Relaxed structures: Ti2NbCo6Ni3

Biaxial strain was applied to Ti2NbCo6Ni3 in the (11-20) plane. Positive strain is tensile. The atoms and the rest of the lattice relaxed, so that the only stress is the imposed one.

Ti2NbCo6Ni3 (R3m), -1% biaxial strain in the (11-20) plane, relaxed in r2SCAN:
{"group": "Cm", "cell": {"a": 8.702, "b": 5.116, "c": 6.741, "beta": 115.49}, "sites": [["Co", "2a", 0.0692, 0, 0.6806], ["Co", "2a", 0.4976, 0, 0.0212], ["Co", "4b", 0.2607, 0.2356, 0.0209], ["Co", "4b", 0.3066, 0.2361, 0.6806], ["Nb", "2a", 0.0681, 0.5, 0.7008], ["Ni", "2a", 0.2813, 0, 0.3477], ["Ni", "4b", 0.0332, 0.2478, 0.3475], ["Ti", "2a", 0.2839, 0.5, 0.3519], ["Ti", "2a", 0.4976, 0.5, 0.9962]]}

Ti2NbCo6Ni3 (R3m), -1% biaxial strain in the (11-20) plane, relaxed in PBEsol:
{"group": "Cm", "cell": {"a": 8.668, "b": 5.097, "c": 6.715, "beta": 115.49}, "sites": [["Co", "2a", 0.0687, 0, 0.6809], ["Co", "2a", 0.498, 0, 0.0208], ["Co", "4b", 0.2603, 0.2362, 0.0205], ["Co", "4b", 0.307, 0.2368, 0.6809], ["Nb", "2a", 0.0681, 0.5, 0.7003], ["Ni", "2a", 0.2814, 0, 0.3477], ["Ni", "4b", 0.0332, 0.2479, 0.3476], ["Ti", "2a", 0.2839, 0.5, 0.3518], ["Ti", "2a", 0.4978, 0.5, 0.9969]]}

Ti2NbCo6Ni3 (R3m), -1% biaxial strain in the (11-20) plane, relaxed in HSE06:
{"group": "Cm", "cell": {"a": 8.662, "b": 5.092, "c": 6.717, "beta": 115.46}, "sites": [["Co", "2a", 0.0685, 0, 0.6808], ["Co", "2a", 0.498, 0, 0.0211], ["Co", "4b", 0.2604, 0.2365, 0.0206], ["Co", "4b", 0.3071, 0.2375, 0.6811], ["Nb", "2a", 0.0679, 0.5, 0.7011], ["Ni", "2a", 0.2813, 0, 0.3478], ["Ni", "4b", 0.0333, 0.2476, 0.3477], ["Ti", "2a", 0.2839, 0.5, 0.3518], ["Ti", "2a", 0.4975, 0.5, 0.9949]]}

Ti2NbCo6Ni3 (R3m), -0.5% biaxial strain in the (11-20) plane, relaxed in r2SCAN:
{"group": "Cm", "cell": {"a": 8.746, "b": 5.094, "c": 6.775, "beta": 115.49}, "sites": [["Co", "2a", 0.0691, 0, 0.6806], ["Co", "2a", 0.4977, 0, 0.021], ["Co", "4b", 0.2611, 0.2359, 0.0209], ["Co", "4b", 0.3062, 0.2364, 0.6806], ["Nb", "2a", 0.0676, 0.5, 0.701], ["Ni", "2a", 0.2813, 0, 0.3476], ["Ni", "4b", 0.0332, 0.248, 0.3476], ["Ti", "2a", 0.2839, 0.5, 0.3519], ["Ti", "2a", 0.4981, 0.5, 0.9961]]}

Ti2NbCo6Ni3 (R3m), -0.5% biaxial strain in the (11-20) plane, relaxed in PBEsol:
{"group": "Cm", "cell": {"a": 8.712, "b": 5.075, "c": 6.749, "beta": 115.49}, "sites": [["Co", "2a", 0.0687, 0, 0.6809], ["Co", "2a", 0.4981, 0, 0.0206], ["Co", "4b", 0.2607, 0.2366, 0.0205], ["Co", "4b", 0.3066, 0.2372, 0.6809], ["Nb", "2a", 0.0675, 0.5, 0.7006], ["Ni", "2a", 0.2814, 0, 0.3477], ["Ni", "4b", 0.0332, 0.248, 0.3477], ["Ti", "2a", 0.2839, 0.5, 0.3518], ["Ti", "2a", 0.4983, 0.5, 0.9967]]}

Ti2NbCo6Ni3 (R3m), -0.5% biaxial strain in the (11-20) plane, relaxed in HSE06:
{"group": "Cm", "cell": {"a": 8.706, "b": 5.072, "c": 6.751, "beta": 115.46}, "sites": [["Co", "2a", 0.0684, 0, 0.681], ["Co", "2a", 0.4981, 0, 0.0208], ["Co", "4b", 0.2608, 0.2368, 0.0206], ["Co", "4b", 0.3067, 0.2378, 0.6811], ["Nb", "2a", 0.0676, 0.5, 0.7013], ["Ni", "2a", 0.2812, 0, 0.3479], ["Ni", "4b", 0.0333, 0.2478, 0.3478], ["Ti", "2a", 0.2839, 0.5, 0.3518], ["Ti", "2a", 0.4978, 0.5, 0.9947]]}

Ti2NbCo6Ni3 (R3m), +0.5% biaxial strain in the (11-20) plane, relaxed in r2SCAN:
{"group": "Cm", "cell": {"a": 8.834, "b": 5.056, "c": 6.843, "beta": 115.49}, "sites": [["Co", "2a", 0.069, 0, 0.6806], ["Co", "2a", 0.4978, 0, 0.0208], ["Co", "4b", 0.262, 0.2366, 0.0209], ["Co", "4b", 0.3054, 0.2371, 0.6806], ["Nb", "2a", 0.0665, 0.5, 0.7013], ["Ni", "2a", 0.2813, 0, 0.3477], ["Ni", "4b", 0.0332, 0.2483, 0.3477], ["Ti", "2a", 0.284, 0.5, 0.3519], ["Ti", "2a", 0.4991, 0.5, 0.9958]]}

Ti2NbCo6Ni3 (R3m), +0.5% biaxial strain in the (11-20) plane, relaxed in PBEsol:
{"group": "Cm", "cell": {"a": 8.8, "b": 5.036, "c": 6.817, "beta": 115.49}, "sites": [["Co", "2a", 0.0686, 0, 0.6809], ["Co", "2a", 0.4982, 0, 0.0204], ["Co", "4b", 0.2616, 0.2373, 0.0205], ["Co", "4b", 0.3057, 0.2379, 0.6809], ["Nb", "2a", 0.0663, 0.5, 0.701], ["Ni", "2a", 0.2814, 0, 0.3477], ["Ni", "4b", 0.0332, 0.2484, 0.3478], ["Ti", "2a", 0.284, 0.5, 0.3519], ["Ti", "2a", 0.4994, 0.5, 0.9964]]}

Ti2NbCo6Ni3 (R3m), +0.5% biaxial strain in the (11-20) plane, relaxed in HSE06:
{"group": "Cm", "cell": {"a": 8.793, "b": 5.034, "c": 6.819, "beta": 115.46}, "sites": [["Co", "2a", 0.0682, 0, 0.6812], ["Co", "2a", 0.4982, 0, 0.0203], ["Co", "4b", 0.2615, 0.2372, 0.0205], ["Co", "4b", 0.3061, 0.2383, 0.6811], ["Nb", "2a", 0.0668, 0.5, 0.7017], ["Ni", "2a", 0.2812, 0, 0.3479], ["Ni", "4b", 0.0333, 0.2481, 0.348], ["Ti", "2a", 0.2839, 0.5, 0.3517], ["Ti", "2a", 0.4985, 0.5, 0.9944]]}

Ti2NbCo6Ni3 (R3m), +1% biaxial strain in the (11-20) plane, relaxed in r2SCAN:
{"group": "Cm", "cell": {"a": 8.878, "b": 5.038, "c": 6.877, "beta": 115.49}, "sites": [["Co", "2a", 0.069, 0, 0.6806], ["Co", "2a", 0.4979, 0, 0.0207], ["Co", "4b", 0.2623, 0.2368, 0.0208], ["Co", "4b", 0.305, 0.2374, 0.6806], ["Nb", "2a", 0.066, 0.5, 0.7015], ["Ni", "2a", 0.2813, 0, 0.3477], ["Ni", "4b", 0.0332, 0.2484, 0.3478], ["Ti", "2a", 0.284, 0.5, 0.3519], ["Ti", "2a", 0.4996, 0.5, 0.9956]]}

Ti2NbCo6Ni3 (R3m), +1% biaxial strain in the (11-20) plane, relaxed in PBEsol:
{"group": "Cm", "cell": {"a": 8.843, "b": 5.018, "c": 6.85, "beta": 115.49}, "sites": [["Co", "2a", 0.0686, 0, 0.6808], ["Co", "2a", 0.4982, 0, 0.0203], ["Co", "4b", 0.262, 0.2377, 0.0204], ["Co", "4b", 0.3053, 0.2382, 0.6809], ["Nb", "2a", 0.0658, 0.5, 0.7011], ["Ni", "2a", 0.2814, 0, 0.3477], ["Ni", "4b", 0.0332, 0.2485, 0.3478], ["Ti", "2a", 0.284, 0.5, 0.3519], ["Ti", "2a", 0.4999, 0.5, 0.9962]]}

Ti2NbCo6Ni3 (R3m), +1% biaxial strain in the (11-20) plane, relaxed in HSE06:
{"group": "Cm", "cell": {"a": 8.837, "b": 5.016, "c": 6.853, "beta": 115.46}, "sites": [["Co", "2a", 0.0681, 0, 0.6813], ["Co", "2a", 0.4984, 0, 0.0201], ["Co", "4b", 0.2618, 0.2375, 0.0205], ["Co", "4b", 0.3058, 0.2385, 0.6811], ["Nb", "2a", 0.0665, 0.5, 0.7019], ["Ni", "2a", 0.2812, 0, 0.3479], ["Ni", "4b", 0.0333, 0.2482, 0.3481], ["Ti", "2a", 0.284, 0.5, 0.3517], ["Ti", "2a", 0.4988, 0.5, 0.9941]]}

Ti2NbCo6Ni3 (R3m), +1% biaxial strain in the (11-20) plane, other dimensions held, relaxed in r2SCAN:
{"group": "Cm", "cell": {"a": 8.878, "b": 5.075, "c": 6.877, "beta": 115.49}, "sites": [["Co", "2a", 0.0692, 0, 0.6806], ["Co", "2a", 0.4977, 0, 0.0207], ["Co", "4b", 0.262, 0.2364, 0.0208], ["Co", "4b", 0.3052, 0.2368, 0.6806], ["Nb", "2a", 0.0666, 0.5, 0.7018], ["Ni", "2a", 0.2813, 0, 0.3477], ["Ni", "4b", 0.0332, 0.2483, 0.3478], ["Ti", "2a", 0.284, 0.5, 0.3519], ["Ti", "2a", 0.4991, 0.5, 0.9953]]}

Ti2NbCo6Ni3 (R3m), +1% biaxial strain in the (11-20) plane, other dimensions held, relaxed in PBEsol:
{"group": "Cm", "cell": {"a": 8.843, "b": 5.055, "c": 6.85, "beta": 115.49}, "sites": [["Co", "2a", 0.0688, 0, 0.6809], ["Co", "2a", 0.498, 0, 0.0202], ["Co", "4b", 0.2617, 0.2371, 0.0203], ["Co", "4b", 0.3056, 0.2377, 0.6809], ["Nb", "2a", 0.0664, 0.5, 0.7014], ["Ni", "2a", 0.2814, 0, 0.3478], ["Ni", "4b", 0.0332, 0.2485, 0.3479], ["Ti", "2a", 0.284, 0.5, 0.3519], ["Ti", "2a", 0.4993, 0.5, 0.9959]]}

Ti2NbCo6Ni3 (R3m), +1% biaxial strain in the (11-20) plane, other dimensions held, relaxed in HSE06:
{"group": "Cm", "cell": {"a": 8.837, "b": 5.052, "c": 6.853, "beta": 115.46}, "sites": [["Co", "2a", 0.0683, 0, 0.6813], ["Co", "2a", 0.4982, 0, 0.0202], ["Co", "4b", 0.2616, 0.2371, 0.0204], ["Co", "4b", 0.306, 0.2382, 0.6812], ["Nb", "2a", 0.0669, 0.5, 0.7022], ["Ni", "2a", 0.2813, 0, 0.348], ["Ni", "4b", 0.0333, 0.2481, 0.3481], ["Ti", "2a", 0.284, 0.5, 0.3517], ["Ti", "2a", 0.4983, 0.5, 0.9938]]}
